Relaxed structures: R-3m RbLuSe2(10-11) on P63mc ZnO(10-10)

2 cells of RbLuSe2(10-11) on 4 of ZnO(10-10), with [01-1-1] along [2-42-3]; the film is strained by +3.2% and −0.6% in the plane and −0.5% along its normal. The learned potential PET-MAD placed the film on the substrate, for up to three pairs of terminations. DFT then relaxed up to 6 Å on each side of the interface, with the rest of the substrate held and the rest of the film rigid, and the same atoms of each slab alone.

The interface (12 Lu, 64 O, 12 Rb, 24 Se and 64 Zn atoms), relaxed in r2SCAN+rVV10:
176
Lattice="6.4641 5.2019 0 -6.4641 5.2019 0 0 0 56" pbc="T T F"
O -1.619 3.217 6.506
O 1.613 3.217 6.506
O -1.619 8.418 6.506
O 1.613 8.418 6.506
Zn -4.855 5.027 6.83
Zn -1.623 5.027 6.83
Zn 1.609 5.027 6.83
Zn 4.841 5.027 6.83
Zn -3.235 2.608 7.308
Zn -0.003 2.608 7.308
Zn 3.229 2.608 7.308
Zn -0.003 7.809 7.308
O -0.007 0.644 7.434
O -3.239 5.846 7.434
O -0.007 5.845 7.434
O 3.225 5.846 7.434
O -3.233 3.234 9.264
O -0.001 3.234 9.264
O 3.231 3.235 9.264
Zn -3.234 5.194 9.337
Zn -0.002 5.194 9.337
Zn 3.231 5.194 9.337
O -0.001 8.436 9.264
Zn -0.002 10.396 9.337
Zn -1.617 2.624 10.182
Zn 1.615 2.624 10.182
O -4.849 5.846 10.213
O -1.617 5.846 10.213
O 1.615 5.846 10.213
O 4.847 5.846 10.213
Zn -1.617 7.826 10.182
Zn 1.615 7.826 10.182
O -1.616 3.228 12.067
O 1.616 3.228 12.067
Zn -4.848 5.204 12.067
Zn -1.616 5.204 12.067
Zn 1.616 5.204 12.067
Zn 4.848 5.204 12.067
O -1.616 8.43 12.067
O 1.616 8.43 12.067
O 0 0.627 13
Zn -3.232 2.603 13
Zn 0 2.603 13
Zn 3.232 2.603 13
O -3.232 5.829 13
O 0 5.829 13
O 3.232 5.829 13
Zn 0 7.805 13
Zn 0 0.002 14.866
O -3.232 3.228 14.866
O 0 3.228 14.866
O 3.232 3.228 14.866
Zn -3.232 5.204 14.866
Zn 0 5.204 14.866
Zn 3.232 5.204 14.866
O 0 8.43 14.866
Zn -1.616 2.603 15.799
Zn 1.616 2.603 15.799
O -4.848 5.829 15.799
O -1.616 5.829 15.799
O 1.616 5.829 15.799
O 4.848 5.829 15.799
Zn -1.616 7.805 15.799
Zn 1.616 7.805 15.799
O -1.616 3.228 17.665
O 1.616 3.228 17.665
Zn -4.848 5.204 17.665
Zn -1.616 5.204 17.665
Zn 1.616 5.204 17.665
Zn 4.848 5.204 17.665
O -1.616 8.43 17.665
O 1.616 8.43 17.665
O 0 0.627 18.598
Zn -3.232 2.603 18.598
Zn 0 2.603 18.598
Zn 3.232 2.603 18.598
O -3.232 5.829 18.598
O 0 5.829 18.598
O 3.232 5.829 18.598
Zn 0 7.805 18.598
Zn 0 0.002 20.464
O -3.232 3.228 20.464
O 0 3.228 20.464
O 3.232 3.228 20.464
Zn -3.232 5.204 20.464
Zn 0 5.204 20.464
Zn 3.232 5.204 20.464
O 0 8.43 20.464
Zn -1.616 2.603 21.398
Zn 1.616 2.603 21.398
O -4.848 5.829 21.398
O -1.616 5.829 21.398
O 1.616 5.829 21.398
O 4.848 5.829 21.398
Zn -1.616 7.805 21.398
Zn 1.616 7.805 21.398
O -1.57 3.235 23.243
Zn -1.619 5.21 23.246
O 1.597 3.224 23.276
Zn 1.664 5.191 23.254
Zn 4.849 5.194 23.256
Zn -4.873 5.253 23.326
O -1.657 8.428 23.271
O 1.613 8.459 23.252
Zn 3.26 7.721 24.034
O -3.207 5.883 24.128
O 0.031 5.869 24.081
Zn -0.015 7.834 24.135
O -0.071 0.627 24.249
Zn 0.001 2.588 24.237
Zn 3.189 2.634 24.238
O 3.262 5.76 24.261
O -3.134 3.182 25.848
Zn 0.122 5.192 25.904
Zn -3.1 5.151 26.005
O -0.101 8.502 26.048
O 0.075 3.2 26.14
O 3.143 3.251 26.194
Zn 3.259 5.256 26.227
Zn 6.302 5.278 26.204
O -4.817 5.562 26.646
Zn 1.646 7.892 26.583
Zn -1.675 7.615 26.662
O -1.477 5.792 26.82
O 1.617 6.018 26.841
Zn 1.615 2.228 27.038
Zn -1.628 2.706 26.956
O 4.784 5.927 27.412
Rb 0.44 4.893 28.871
Se -2.518 3.74 29
Se 1.035 1.619 29.368
Lu 4.767 6.382 29.607
Lu -4.877 4.149 30.216
Se -1.083 9.111 30.754
Se 2.118 6.618 30.944
Rb -1.131 5.808 31.707
Rb 2.252 3.238 31.827
Se -1.004 2.293 32.49
Se -4.208 4.963 32.651
Lu 6.006 4.959 33.486
Lu 2.855 7.489 33.482
Se 3.368 4.899 34.411
Se 0.135 7.5 34.411
Rb 0.223 4.066 35.227
Rb -3.009 6.666 35.227
Se 0.314 0.628 36.047
Se -2.919 3.228 36.047
Lu 4.105 5.798 36.979
Lu 0.873 8.399 36.979
Se 1.43 5.768 37.912
Se -1.802 8.369 37.912
Rb 1.517 2.333 38.729
Rb -1.715 4.934 38.729
Se -1.624 1.496 39.549
Se -4.856 4.097 39.549
Lu 2.167 6.666 40.48
Lu -1.065 9.267 40.48
Se 2.724 4.036 41.414
Se -0.508 6.637 41.414
Rb -0.421 3.202 42.23
Rb -3.653 5.803 42.23
Se 6.134 4.966 43.05
Se 2.902 7.567 43.05
Lu 3.473 4.967 43.982
Lu 0.231 7.555 43.98
Se 0.744 4.853 44.806
Se -2.498 7.476 44.818
Rb -2.469 4.06 45.87
Rb 0.87 1.369 45.958
Se 4.133 5.846 46.628
Se 0.86 8.405 46.591
Lu 1.335 5.67 47.292
Lu -1.895 8.227 47.331
Se -1.139 5.855 48.449
Se 2.107 3.336 48.496
Rb -1.011 2.724 49.463

The strained slab of R-3m RbLuSe2(10-11) alone (12 Lu, 12 Rb and 24 Se atoms), relaxed in r2SCAN+rVV10:
48
Lattice="6.4641 5.2019 0 -6.4641 5.2019 0 0 0 34.56" pbc="T T F"
Rb 0.777 4.567 6.537
Se -2.323 3.948 7.548
Se 0.918 1.414 7.583
Lu -1.551 1.609 8.743
Lu -4.786 4.248 8.712
Se 2.131 6.653 9.383
Se -1.058 9.298 9.432
Rb 2.253 3.229 10.141
Rb -1.077 5.921 10.066
Se -0.958 2.422 11.217
Se -4.176 5 11.208
Lu 6.032 4.932 12.047
Lu 2.79 7.521 12.045
Se 3.362 4.922 12.962
Se 0.13 7.523 12.962
Rb 0.217 4.088 13.778
Rb -3.015 6.689 13.778
Se 0.308 0.65 14.598
Se -2.924 3.251 14.598
Lu 4.099 5.821 15.53
Lu 0.867 8.421 15.53
Se 1.424 5.791 16.463
Se -1.808 8.392 16.463
Rb 1.511 2.356 17.279
Rb -1.721 4.957 17.279
Se -1.63 1.519 18.099
Se -4.862 4.12 18.099
Lu 2.161 6.689 19.031
Lu -1.071 9.29 19.031
Se 2.718 4.059 19.964
Se -0.514 6.66 19.964
Rb -0.426 3.225 20.781
Rb -3.658 5.826 20.781
Se 6.128 4.989 21.601
Se 2.896 7.59 21.601
Lu 3.467 4.99 22.533
Lu 0.225 7.578 22.531
Se 0.739 4.876 23.357
Se -2.504 7.498 23.369
Rb -2.475 4.083 24.42
Rb 0.864 1.392 24.509
Se 0.854 8.428 25.142
Se 4.128 5.869 25.178
Lu 1.33 5.693 25.843
Lu -1.901 8.25 25.881
Se 2.102 3.359 27.047
Se -1.145 5.878 27
Rb -1.017 2.747 28.014
